Relaxed crystal structures

SmOI (P4/nmm), relaxed in HSE06+D3:
{"group": "P4/nmm", "origin": 2, "cell": {"a": 3.969, "c": 8.905}, "sites": [["Sm", "2c", 0.25, 0.25, 0.1276], ["O", "2a", 0.75, 0.25, 0], ["I", "2c", 0.25, 0.25, 0.6642]]}

SbOBr (P4/nmm), relaxed in HSE06+D3:
{"group": "P4/nmm", "origin": 2, "cell": {"a": 3.769, "c": 8.016}, "sites": [["Sb", "2c", 0.25, 0.25, 0.15], ["O", "2a", 0.75, 0.25, 0], ["Br", "2c", 0.25, 0.25, 0.6601]]}

TmOBr (P4/nmm), relaxed in HSE06+D3:
{"group": "P4/nmm", "origin": 2, "cell": {"a": 3.738, "c": 8.024}, "sites": [["Tm", "2c", 0.25, 0.25, 0.1369], ["O", "2a", 0.75, 0.25, 0], ["Br", "2c", 0.25, 0.25, 0.6624]]}

ZrOS (P4/nmm), relaxed in HSE06+D3:
{"group": "P4/nmm", "origin": 2, "cell": {"a": 3.543, "c": 6.285}, "sites": [["Zr", "2c", 0.25, 0.25, 0.1971], ["O", "2a", 0.75, 0.25, 0], ["S", "2c", 0.25, 0.25, 0.6269]]}
